Relaxed structures from a DFT study of interstitial Al in Al3Ir (P63/mmc)

They can include metastable forms and reference structures, such as a clean host or a free molecule. Learned potentials proposed many of the starting structures, and made any amorphous part.

A periodic cell (108 Al and 36 Ir atoms), relaxed in r2SCAN:
144
Lattice="6.4076 -11.0984 0 -12.8153 0 0 0 0 -15.4911" pbc="T T T"
Al -4.272 -9.865 -14.873
Al 0 -9.865 -14.873
Al 4.272 -9.865 -14.873
Al -6.408 -6.166 -14.873
Al -2.136 -6.166 -14.873
Al 2.136 -6.166 -14.873
Al -8.544 -2.466 -14.873
Al -4.272 -2.466 -14.873
Al 0 -2.466 -14.873
Ir -6.408 -8.632 -13.555
Ir -2.136 -8.632 -13.555
Ir 2.136 -8.632 -13.555
Al -4.272 -7.399 -13.555
Al 0 -7.399 -13.555
Al 4.272 -7.399 -13.555
Ir -8.543 -4.933 -13.555
Ir -4.272 -4.933 -13.555
Ir 0 -4.933 -13.555
Al -6.408 -3.7 -13.555
Al -2.136 -3.7 -13.555
Al 2.136 -3.7 -13.555
Ir -10.679 -1.233 -13.555
Ir -6.408 -1.233 -13.555
Ir -2.136 -1.233 -13.555
Al -8.543 0 -13.555
Al -4.272 0 -13.555
Al 0 0 -13.555
Al -4.272 -9.865 -12.237
Al 0 -9.865 -12.237
Al 4.272 -9.865 -12.237
Al -6.408 -6.166 -12.237
Al -2.136 -6.166 -12.237
Al 2.136 -6.166 -12.237
Al -8.544 -2.466 -12.237
Al -4.272 -2.466 -12.237
Al 0 -2.466 -12.237
Al -6.408 -8.632 -11
Al -2.136 -8.632 -11
Al 2.136 -8.632 -11
Al -8.543 -4.933 -11
Al -4.272 -4.933 -11
Al 0 -4.933 -11
Al -10.679 -1.233 -11
Al -6.408 -1.233 -11
Al -2.136 -1.233 -11
Ir -4.272 -9.865 -9.682
Ir 0 -9.865 -9.682
Ir 4.272 -9.865 -9.682
Al -4.272 -7.399 -9.682
Al 0 -7.399 -9.682
Al 4.272 -7.399 -9.682
Ir -6.408 -6.166 -9.682
Ir -2.136 -6.166 -9.682
Ir 2.136 -6.166 -9.682
Al -6.408 -3.7 -9.682
Al -2.136 -3.7 -9.682
Al 2.136 -3.7 -9.682
Ir -8.544 -2.466 -9.682
Ir -4.272 -2.466 -9.682
Ir 0 -2.466 -9.682
Al -8.543 0 -9.682
Al -4.272 0 -9.682
Al 0 0 -9.682
Al -6.408 -8.632 -8.364
Al -2.136 -8.632 -8.364
Al 2.136 -8.632 -8.364
Al -8.543 -4.933 -8.364
Al -4.272 -4.933 -8.364
Al 0 -4.933 -8.364
Al -10.679 -1.233 -8.364
Al -6.408 -1.233 -8.364
Al -2.136 -1.233 -8.364
Al -4.272 -9.865 -7.127
Al 0 -9.865 -7.127
Al 4.272 -9.865 -7.127
Al -6.408 -6.166 -7.127
Al -2.136 -6.166 -7.127
Al 2.136 -6.166 -7.127
Al -8.544 -2.466 -7.127
Al -4.272 -2.466 -7.127
Al 0 -2.466 -7.127
Ir -6.408 -8.632 -5.809
Ir -2.136 -8.632 -5.809
Ir 2.136 -8.632 -5.809
Al -4.272 -7.399 -5.809
Al 0 -7.399 -5.809
Al 4.272 -7.399 -5.809
Ir -8.543 -4.933 -5.809
Ir -4.272 -4.933 -5.809
Ir 0 -4.933 -5.809
Al -6.408 -3.7 -5.809
Al -2.136 -3.7 -5.809
Al 2.136 -3.7 -5.809
Ir -10.679 -1.233 -5.809
Ir -6.408 -1.233 -5.809
Ir -2.136 -1.233 -5.809
Al -8.543 0 -5.809
Al -4.272 0 -5.809
Al 0 0 -5.809
Al -4.272 -9.865 -4.491
Al 0 -9.865 -4.491
Al 4.272 -9.865 -4.491
Al -6.408 -6.166 -4.491
Al -2.136 -6.166 -4.491
Al 2.136 -6.166 -4.491
Al -8.544 -2.466 -4.491
Al -4.272 -2.466 -4.491
Al 0 -2.466 -4.491
Al -6.408 -8.632 -3.255
Al -2.136 -8.632 -3.255
Al 2.136 -8.632 -3.255
Al -8.543 -4.933 -3.255
Al -4.272 -4.933 -3.255
Al 0 -4.933 -3.255
Al -10.679 -1.233 -3.255
Al -6.408 -1.233 -3.255
Al -2.136 -1.233 -3.255
Ir -4.272 -9.865 -1.936
Ir 0 -9.865 -1.936
Ir 4.272 -9.865 -1.936
Al -4.272 -7.399 -1.936
Al 0 -7.399 -1.936
Al 4.272 -7.399 -1.936
Ir -6.408 -6.166 -1.936
Ir -2.136 -6.166 -1.936
Ir 2.136 -6.166 -1.936
Al -6.408 -3.7 -1.936
Al -2.136 -3.7 -1.936
Al 2.136 -3.7 -1.936
Ir -8.544 -2.466 -1.936
Ir -4.272 -2.466 -1.936
Ir 0 -2.466 -1.936
Al -8.543 0 -1.936
Al -4.272 0 -1.936
Al 0 0 -1.936
Al -6.408 -8.632 -0.618
Al -2.136 -8.632 -0.618
Al 2.136 -8.632 -0.618
Al -8.543 -4.933 -0.618
Al -4.272 -4.933 -0.618
Al 0 -4.933 -0.618
Al -10.679 -1.233 -0.618
Al -6.408 -1.233 -0.618
Al -2.136 -1.233 -0.618

A periodic cell (109 Al and 36 Ir atoms), relaxed in r2SCAN:
145
Lattice="6.4076 -11.0984 0 -12.8153 0 0 0 0 -15.4911" pbc="T T T"
Al -0.082 -9.916 -14.873
Al 2.208 -6.209 -14.871
Al -8.541 -2.371 -14.873
Al 4.188 -9.704 -14.827
Al -6.59 -6.176 -14.827
Al -2.036 -6.009 -14.833
Al -0.087 -2.633 -14.834
Al -4.189 -2.516 -14.808
Al -4.088 -9.973 -14.722
Al -4.244 -7.32 -14.388
Al -0.056 -0.066 -14.388
Al 2.18 -11.08 -13.569
Ir -2.065 -8.62 -13.57
Ir 2.122 -8.591 -13.595
Al 0 -7.371 -13.585
Ir 0.044 -4.959 -13.63
Ir -8.586 -4.943 -13.595
Al -6.402 -3.748 -13.569
Al 2.111 -3.716 -13.586
Ir -10.655 -1.303 -13.57
Ir -6.358 -1.263 -13.565
Ir -6.381 -8.649 -13.503
Ir -4.231 -4.878 -13.531
Ir -2.163 -1.298 -13.531
Al -8.519 -7.414 -13.3
Al -2.078 -3.734 -13.276
Al -8.512 -0.019 -13.239
Al 0.209 -9.759 -12.276
Al -8.532 -2.703 -12.276
Al 4.718 -10.24 -12.182
Al -5.862 -6.366 -12.182
Al 2.054 -6.12 -12.227
Al -4.454 -2.362 -12.17
Al -5.393 -10.657 -12.121
Al -4.148 -8.502 -12.121
Al -2.409 -6.485 -12.123
Al 0.139 -2.075 -12.124
Al -2.074 -9.57 -11.074
Al -0.182 -4.829 -11.077
Al -6.994 -0.896 -11.056
Al -9.836 -0.82 -11.074
Al 2.35 -8.628 -11.043
Al -8.441 -5.122 -11.043
Al -4.116 -4.774 -10.96
Al -2.196 -1.45 -10.96
Al -6.55 -8.551 -10.87
Al -0.027 -7.388 -9.866
Al -4.228 -7.325 -9.892
Al 2.111 -3.683 -9.866
Al -0.043 -0.076 -9.892
Al -6.387 -3.67 -9.789
Al -4.288 -0.035 -9.789
Ir -4.279 -9.862 -9.721
Ir 0.041 -9.852 -9.673
Ir 2.144 -6.172 -9.688
Ir -8.536 -2.51 -9.673
Ir 4.226 -9.85 -9.639
Ir -6.445 -6.136 -9.639
Ir -2.099 -6.062 -9.6
Ir -0.073 -2.552 -9.6
Ir -4.227 -2.494 -9.607
Al 4.26 -7.394 -9.487
Al -2.148 -3.694 -9.419
Al -8.53 -0.009 -8.848
Al -2.141 -8.448 -8.48
Al -10.843 -1.323 -8.48
Al 2.053 -8.662 -8.399
Al 0.072 -4.976 -8.4
Al -8.561 -4.848 -8.399
Al -6.272 -1.313 -8.407
Al -6.303 -8.694 -8.323
Al -4.343 -4.993 -8.333
Al -2.121 -1.144 -8.333
Al -4.152 -9.936 -7.193
Al -0.067 -9.893 -7.158
Al -8.554 -2.396 -7.158
Al 4.251 -9.794 -7.108
Al -6.481 -6.185 -7.108
Al 2.179 -6.192 -7.141
Al -2.119 -6.098 -7.091
Al -4.219 -2.498 -7.067
Al -0.051 -2.516 -7.092
Al -8.533 -0.007 -6.011
Al -6.405 -11.086 -5.855
Al -4.283 -7.409 -5.855
Al 0.006 -7.401 -5.852
Al 2.14 -3.706 -5.852
Al 2.138 -11.085 -5.809
Ir -6.428 -8.621 -5.773
Ir -2.137 -8.586 -5.807
Ir 2.14 -8.621 -5.816
Ir -8.553 -4.944 -5.816
Ir -4.274 -4.939 -5.762
Ir 0.006 -4.937 -5.797
Al -6.419 -3.71 -5.808
Ir -10.722 -1.257 -5.807
Ir -6.358 -1.263 -5.793
Ir -2.132 -1.23 -5.762
Al 4.262 -7.395 -5.726
Al -2.133 -3.703 -5.692
Al -4.259 -9.874 -4.533
Al -0.044 -9.86 -4.519
Al 4.308 -9.895 -4.468
Al -6.365 -6.185 -4.468
Al -2.145 -6.219 -4.483
Al 2.099 -6.145 -4.498
Al -8.571 -2.433 -4.519
Al 0.041 -2.434 -4.483
Al -4.292 -2.456 -4.447
Al 2.163 -8.636 -3.27
Al -8.527 -4.956 -3.27
Al -0.053 -4.903 -3.265
Al -6.364 -8.659 -3.176
Al -2.201 -8.648 -3.227
Al -4.241 -4.97 -3.198
Al -10.7 -1.171 -3.227
Al -6.445 -1.213 -3.249
Al -2.089 -1.244 -3.198
Ir -4.237 -9.887 -1.96
Ir 0.006 -9.876 -1.954
Al 0.002 -7.413 -2.008
Ir 2.142 -6.17 -1.957
Ir -2.087 -6.141 -1.951
Al -10.668 -3.696 -2.008
Al -6.401 -3.688 -1.958
Ir -8.533 -2.468 -1.954
Ir 0.002 -2.523 -1.951
Al -4.279 -0.013 -1.959
Ir 4.21 -9.851 -1.929
Al -8.531 -7.407 -1.865
Ir -6.452 -6.121 -1.929
Ir -4.279 -2.463 -1.91
Al -8.536 -0.005 -1.86
Al -2.149 -3.693 -1.842
Al -4.278 -7.387 -1.689
Al -0.014 -0.003 -1.689
Al 0.082 -4.981 -0.671
Al -2.149 -8.551 -0.597
Al 2.066 -8.643 -0.647
Al -4.326 -4.963 -0.563
Al -8.57 -4.868 -0.647
Al -10.757 -1.265 -0.597
Al -6.342 -1.272 -0.604
Al -2.138 -1.173 -0.563
Al -6.303 -8.694 -0.53

A periodic cell (109 Al and 36 Ir atoms), relaxed in r2SCAN:
145
Lattice="6.4076 -11.0984 0 -12.8153 0 0 0 0 -15.4911" pbc="T T T"
Al -0.059 -9.874 -14.86
Al 2.192 -6.198 -14.858
Al -2.018 -6.029 -14.88
Al -0.063 -2.637 -14.882
Al -4.216 -2.5 -14.86
Al -8.565 -2.411 -14.86
Al 4.165 -9.703 -14.831
Al -6.601 -6.152 -14.828
Al -4.148 -9.938 -14.747
Al -4.254 -7.298 -14.418
Al -0.081 -0.068 -14.418
Ir -2.072 -8.615 -13.562
Ir 2.1 -8.595 -13.584
Ir -8.595 -4.919 -13.585
Ir 0.03 -4.949 -13.627
Ir -10.663 -1.296 -13.562
Al 2.149 -11.067 -13.547
Ir -6.398 -8.639 -13.517
Al -0.002 -7.368 -13.543
Ir -4.254 -4.857 -13.533
Al -6.429 -3.727 -13.543
Al 2.108 -3.712 -13.546
Ir -2.193 -1.289 -13.533
Ir -6.42 -1.226 -13.525
Al -2.168 -11.08 -13.341
Al -8.535 -7.403 -13.3
Al -2.086 -3.73 -13.347
Al -4.348 -2.421 -12.262
Al -5.395 -10.635 -12.156
Al 4.712 -10.216 -12.2
Al 0.106 -9.84 -12.242
Al -4.166 -8.516 -12.157
Al -5.876 -6.378 -12.198
Al -2.44 -6.364 -12.224
Al 2.074 -6.129 -12.211
Al -8.514 -2.571 -12.242
Al 0.021 -2.113 -12.226
Al 2.343 -8.654 -11.06
Al -8.418 -5.102 -11.061
Al -0.152 -4.848 -11.091
Al -1.965 -8.741 -10.951
Al -4.173 -4.787 -10.959
Al -2.21 -1.392 -10.96
Al -10.501 -1.325 -10.951
Al -6.465 -1.201 -10.98
Al -6.552 -8.551 -10.892
Al -4.244 -7.349 -9.909
Al -0.029 -0.05 -9.906
Ir -4.244 -9.881 -9.712
Ir 0.008 -9.879 -9.66
Al 0.055 -7.394 -9.746
Ir 2.177 -6.19 -9.659
Al 2.158 -3.75 -9.748
Al -6.406 -3.695 -9.698
Ir -8.529 -2.466 -9.66
Ir -4.267 -2.469 -9.666
Al -4.275 -0.004 -9.701
Ir 4.237 -9.86 -9.635
Ir -6.429 -6.139 -9.636
Ir -2.07 -6.145 -9.649
Ir 0.015 -2.535 -9.649
Al -8.539 -0.003 -9.559
Al -8.535 -7.404 -9.515
Al -2.126 -3.706 -9.5
Al 2.096 -8.659 -8.385
Al -2.166 -8.54 -8.365
Al 0.07 -4.973 -8.41
Al -8.541 -4.885 -8.386
Al -10.774 -1.255 -8.365
Al -6.311 -8.687 -8.337
Al -4.318 -5.006 -8.344
Al -6.37 -1.254 -8.347
Al -2.097 -1.157 -8.345
Al -4.208 -9.903 -7.145
Al -0.032 -9.874 -7.115
Al 4.263 -9.812 -7.103
Al -6.459 -6.184 -7.103
Al 2.177 -6.19 -7.122
Al -2.106 -6.104 -7.119
Al -4.235 -2.489 -7.107
Al -0.039 -2.523 -7.119
Al -8.551 -2.434 -7.115
Al 2.137 -11.097 -5.804
Ir -6.404 -8.635 -5.782
Ir -2.138 -8.635 -5.806
Ir 2.132 -8.63 -5.809
Al -4.269 -7.402 -5.843
Al 0 -7.398 -5.836
Ir -8.548 -4.931 -5.809
Ir -4.27 -4.94 -5.789
Ir 0.002 -4.934 -5.824
Al -6.408 -3.702 -5.803
Al 2.135 -3.7 -5.837
Ir -10.678 -1.23 -5.806
Ir -6.405 -1.235 -5.798
Ir -2.129 -1.232 -5.789
Al -12.811 -0.002 -5.842
Al 4.27 -7.398 -5.737
Al -2.136 -3.7 -5.738
Al -8.539 -0.003 -5.749
Al 4.303 -9.888 -4.469
Al -4.303 -9.847 -4.49
Al 0.001 -9.835 -4.474
Al -6.372 -6.183 -4.469
Al -2.144 -6.2 -4.495
Al 2.105 -6.148 -4.491
Al -8.57 -2.483 -4.474
Al -4.279 -2.462 -4.461
Al 0.026 -2.443 -4.495
Al 2.182 -8.626 -3.257
Al -8.525 -4.976 -3.257
Al -0.052 -4.903 -3.277
Al -6.384 -8.647 -3.166
Al -2.206 -8.636 -3.218
Al -4.25 -4.973 -3.205
Al -10.713 -1.17 -3.218
Al -6.436 -1.218 -3.238
Al -2.089 -1.232 -3.205
Ir -4.242 -9.883 -1.956
Al 0 -7.412 -2.01
Ir 2.14 -6.168 -1.953
Ir -2.086 -6.138 -1.97
Al -10.669 -3.694 -2.011
Ir 0.001 -2.523 -1.971
Ir -0.001 -9.872 -1.934
Ir 4.207 -9.846 -1.938
Al -8.535 -7.404 -1.854
Ir -6.457 -6.12 -1.937
Al -6.408 -3.686 -1.946
Al -2.155 -3.689 -1.865
Ir -8.538 -2.463 -1.934
Ir -4.288 -2.457 -1.926
Al -8.544 -0.001 -1.867
Al -4.285 -0.006 -1.948
Al 6.391 -11.097 -1.66
Al -4.281 -7.386 -1.661
Al 0.086 -4.983 -0.682
Al -2.154 -8.565 -0.595
Al 2.06 -8.629 -0.639
Al -4.33 -4.969 -0.57
Al -8.585 -4.869 -0.639
Al -10.748 -1.252 -0.595
Al -6.382 -1.248 -0.589
Al -2.136 -1.165 -0.571
Al -6.329 -8.676 -0.535

A periodic cell (109 Al and 36 Ir atoms), relaxed in r2SCAN:
145
Lattice="6.4076 -11.0984 0 -12.8153 0 0 0 0 -15.4911" pbc="T T T"
Al 0.008 -9.853 -14.882
Al 4.265 -9.854 -14.882
Al -4.272 -9.783 -14.858
Al -6.35 -6.183 -14.857
Al -2.192 -6.183 -14.858
Al 2.136 -6.11 -14.887
Al -8.578 -2.47 -14.887
Al 0.035 -2.47 -14.887
Al -4.272 -2.442 -14.882
Al -10.679 -3.684 -13.676
Al -6.416 -11.081 -13.588
Al -2.127 -11.081 -13.589
Al 2.136 -11.082 -13.556
Ir -6.404 -8.615 -13.566
Ir -2.138 -8.614 -13.567
Ir 2.136 -8.626 -13.563
Al -8.546 -7.391 -13.588
Al 0.004 -7.391 -13.587
Ir -4.271 -4.92 -13.566
Al -6.402 -3.677 -13.588
Al -2.141 -3.677 -13.589
Ir -6.398 -1.212 -13.563
Ir -2.145 -1.212 -13.563
Al -4.271 -7.383 -13.477
Ir -8.485 -4.95 -13.51
Ir -0.058 -4.95 -13.51
Ir -10.679 -1.15 -13.51
Al 2.137 -6.126 -12.259
Al -8.564 -2.462 -12.259
Al 0.021 -2.463 -12.259
Al -4.271 -9.882 -12.237
Al -0.003 -9.848 -12.246
Al 4.276 -9.847 -12.246
Al -6.436 -6.134 -12.237
Al -2.108 -6.133 -12.237
Al -4.271 -2.454 -12.246
Al -6.399 -8.612 -11.012
Al -2.143 -8.611 -11.012
Al 2.136 -8.608 -11.011
Al -8.547 -4.914 -10.996
Al -4.272 -4.926 -11.012
Al 0.004 -4.915 -10.996
Al -10.679 -1.221 -10.997
Al -6.414 -1.222 -11.011
Al -2.128 -1.221 -11.011
Al -6.407 -11.08 -9.691
Al -2.136 -11.08 -9.691
Al 2.136 -11.082 -9.691
Ir -4.271 -9.846 -9.691
Ir -0.001 -9.849 -9.691
Ir 4.273 -9.849 -9.691
Al -8.541 -7.383 -9.691
Al -4.271 -7.383 -9.691
Al -0.002 -7.383 -9.691
Ir -6.405 -6.151 -9.691
Ir -2.138 -6.151 -9.691
Ir 2.136 -6.147 -9.691
Al -10.679 -3.684 -9.691
Al -6.406 -3.685 -9.691
Al -2.137 -3.685 -9.691
Ir -8.546 -2.452 -9.691
Ir -4.271 -2.452 -9.691
Ir 0.003 -2.452 -9.691
Al -6.399 -8.611 -8.37
Al -2.144 -8.612 -8.37
Al 2.137 -8.608 -8.37
Al -8.547 -4.915 -8.385
Al -4.271 -4.926 -8.37
Al 0.004 -4.914 -8.385
Al -10.679 -1.221 -8.386
Al -6.415 -1.221 -8.37
Al -2.128 -1.222 -8.37
Al -4.272 -9.882 -7.145
Al -0.003 -9.847 -7.136
Al 4.276 -9.848 -7.136
Al -6.435 -6.133 -7.145
Al -2.107 -6.134 -7.145
Al 2.136 -6.125 -7.123
Al -8.564 -2.463 -7.123
Al -4.272 -2.454 -7.136
Al 0.022 -2.462 -7.123
Al -4.271 -7.383 -5.906
Ir -8.485 -4.95 -5.872
Ir -0.058 -4.951 -5.872
Ir -10.679 -1.15 -5.872
Al -6.416 -11.081 -5.793
Al -2.127 -11.081 -5.794
Al 2.136 -11.082 -5.826
Ir -6.405 -8.614 -5.816
Ir -2.138 -8.614 -5.816
Ir 2.136 -8.626 -5.819
Al -8.546 -7.391 -5.795
Al 0.003 -7.391 -5.794
Ir -4.271 -4.92 -5.816
Al -6.402 -3.677 -5.793
Al -2.141 -3.677 -5.795
Ir -6.398 -1.212 -5.819
Ir -2.145 -1.212 -5.819
Al -10.679 -3.684 -5.705
Al 0.008 -9.854 -4.5
Al 4.264 -9.853 -4.5
Al -4.271 -9.783 -4.525
Al -6.35 -6.183 -4.524
Al -2.193 -6.183 -4.525
Al 2.137 -6.109 -4.495
Al -8.579 -2.47 -4.495
Al 0.035 -2.471 -4.495
Al -4.271 -2.441 -4.5
Al -6.419 -8.623 -3.261
Al -2.124 -8.623 -3.261
Al 2.136 -8.604 -3.27
Al -8.419 -4.988 -3.295
Al -0.124 -4.989 -3.295
Al -4.272 -4.903 -3.261
Al -6.417 -1.223 -3.27
Al -2.125 -1.223 -3.27
Al -10.679 -1.073 -3.295
Al -10.679 -3.683 -3.157
Al 2.136 -11.082 -1.946
Ir 0.005 -9.852 -1.946
Ir 4.268 -9.851 -1.945
Ir -4.271 -9.835 -1.946
Al -4.271 -7.383 -1.946
Al 0.018 -7.382 -1.945
Al 4.255 -7.382 -1.945
Ir -6.396 -6.156 -1.946
Ir -2.147 -6.156 -1.946
Ir 2.136 -6.073 -1.946
Al -6.417 -3.668 -1.945
Al -2.126 -3.669 -1.945
Ir -8.611 -2.49 -1.945
Ir 0.067 -2.49 -1.946
Ir -4.271 -2.445 -1.945
Al -8.535 0 -1.946
Al -0.008 0 -1.946
Al -10.679 -3.683 -0.734
Al -6.418 -8.623 -0.63
Al -2.124 -8.623 -0.63
Al 2.137 -8.605 -0.621
Al -8.419 -4.988 -0.596
Al -0.124 -4.988 -0.596
Al -4.271 -4.903 -0.63
Al -6.417 -1.222 -0.621
Al -2.126 -1.223 -0.621
Al -10.679 -1.073 -0.596

A periodic cell (109 Al and 36 Ir atoms), relaxed in r2SCAN:
145
Lattice="6.4076 -11.0984 0 -12.8153 0 0 0 0 -15.4911" pbc="T T T"
Al 2.238 -6.108 -14.957
Al 4.214 -9.839 -14.924
Al -6.422 -6.25 -14.89
Al -0.005 -2.531 -14.925
Al -8.624 -2.439 -14.89
Al -4.21 -2.43 -14.884
Al -0.03 -9.933 -14.841
Al -4.193 -9.82 -14.816
Al -2.209 -6.158 -14.841
Al 4.263 -7.414 -13.799
Al 2.118 -3.701 -13.799
Ir 2.089 -8.68 -13.559
Al 0.009 -7.394 -13.622
Ir -0.065 -4.95 -13.558
Al -6.403 -3.697 -13.628
Ir -2.146 -1.239 -13.578
Al -0.016 -0.01 -13.645
Ir -6.362 -8.66 -13.536
Ir -2.133 -8.631 -13.531
Al -4.273 -7.389 -13.479
Ir -8.511 -4.915 -13.528
Ir -4.269 -4.925 -13.534
Al -2.147 -3.69 -13.529
Ir -10.68 -1.181 -13.537
Ir -6.399 -1.235 -13.534
Al -8.535 -0.007 -13.48
Al -4.269 -0.014 -13.529
Al 4.3 -9.831 -12.29
Al -6.476 -6.154 -12.26
Al 2.177 -6.143 -12.311
Al -8.567 -2.532 -12.26
Al 0.044 -2.46 -12.29
Al -4.328 -9.898 -12.223
Al 0.013 -9.845 -12.217
Al -2.112 -6.165 -12.217
Al -4.312 -2.49 -12.239
Al -2.176 -8.656 -10.99
Al -6.419 -8.582 -11.004
Al 2.176 -8.617 -11.02
Al -8.534 -4.928 -10.954
Al -4.318 -4.941 -10.969
Al 0.034 -4.907 -11.02
Al -10.642 -1.269 -11.005
Al -6.438 -1.27 -10.969
Al -2.159 -1.247 -11.041
Al -0.013 -7.407 -9.762
Al 0 -0.001 -9.795
Al 2.122 -11.091 -9.679
Ir -4.269 -9.864 -9.69
Ir -0.012 -9.857 -9.672
Ir 4.267 -9.862 -9.726
Ir -6.412 -6.216 -9.68
Ir -2.134 -6.181 -9.672
Ir 2.112 -6.18 -9.715
Al -2.136 -3.716 -9.679
Ir 0.001 -2.473 -9.726
Ir -8.589 -2.446 -9.681
Ir -4.225 -2.44 -9.695
Al -2.135 -11.096 -9.636
Al -4.269 -7.4 -9.636
Al 4.258 -7.392 -9.632
Al 2.135 -3.716 -9.632
Al -6.4 -3.696 -9.477
Al -6.394 -8.703 -8.396
Al 2.06 -8.616 -8.379
Al -0.024 -5.007 -8.379
Al -10.734 -1.187 -8.396
Al -2.086 -1.205 -8.421
Al -2.095 -8.609 -8.347
Al -8.426 -4.865 -8.295
Al -4.342 -4.908 -8.329
Al -6.421 -1.307 -8.329
Al 4.198 -9.809 -7.154
Al 2.238 -6.107 -7.165
Al 0.012 -2.559 -7.154
Al -0.02 -9.954 -7.088
Al -4.203 -9.826 -7.087
Al -2.222 -6.139 -7.088
Al -4.139 -2.39 -7.08
Al -6.416 -6.354 -7.008
Al -8.71 -2.38 -7.008
Al -6.397 -3.694 -6.64
Al -0.015 -0.01 -6.069
Al -0.015 -7.408 -6.001
Ir -6.374 -8.74 -5.888
Ir -10.756 -1.151 -5.888
Ir -2.094 -1.21 -5.881
Ir 2.096 -8.665 -5.849
Ir -2.131 -8.63 -5.8
Ir -0.048 -4.951 -5.849
Ir -8.554 -4.94 -5.766
Ir -4.234 -4.949 -5.815
Ir -6.403 -1.193 -5.815
Al -2.155 -3.668 -5.699
Al -4.254 -0.033 -5.698
Al 4.313 -7.476 -5.596
Al -4.302 -7.414 -5.622
Al 2.09 -3.627 -5.596
Al -8.571 -0.02 -5.622
Al 1.99 -6.25 -4.617
Al 4.425 -10.027 -4.527
Al -0.063 -2.254 -4.528
Al -4.456 -9.973 -4.411
Al 0.099 -9.679 -4.444
Al -1.924 -6.174 -4.445
Al -6.349 -5.23 -4.414
Al -7.704 -2.884 -4.414
Al -4.861 -2.807 -4.432
Al -6.681 -8.317 -3.364
Al -8.422 -6.301 -3.367
Al -9.667 -4.146 -3.366
Al -10.544 -1.631 -3.365
Al -2.222 -8.682 -3.26
Al 2.679 -8.435 -3.305
Al 0.442 -4.563 -3.305
Al -2.321 -1.34 -3.318
Al -4.066 -5.043 -3.212
Al -6.399 -1.001 -3.212
Al -6.353 -11.067 -2.212
Al 0.021 -7.388 -2.187
Al -6.38 -3.683 -2.249
Ir 4.31 -9.924 -1.957
Ir 2.159 -6.153 -1.984
Ir -0.03 -2.405 -1.957
Al -2.165 -11.086 -1.903
Al 2.138 -11.053 -1.918
Ir -0.047 -9.859 -1.893
Ir -4.231 -9.841 -1.857
Al -4.274 -7.43 -1.901
Ir -6.339 -6.181 -1.917
Ir -2.152 -6.209 -1.893
Al -2.095 -3.72 -1.919
Ir -8.523 -2.401 -1.917
Ir -4.226 -2.44 -1.923
Al 4.297 -7.482 -1.099
Al 2.077 -3.637 -1.099
Al -8.362 -4.829 -0.766
Al -6.311 -8.792 -0.654
Al 1.951 -8.626 -0.661
Al -0.086 -5.097 -0.66
Al -2.055 -1.188 -0.68
Al -10.769 -1.07 -0.655
Al -2.067 -8.593 -0.617
Al -4.357 -4.884 -0.615
Al -6.409 -1.332 -0.615
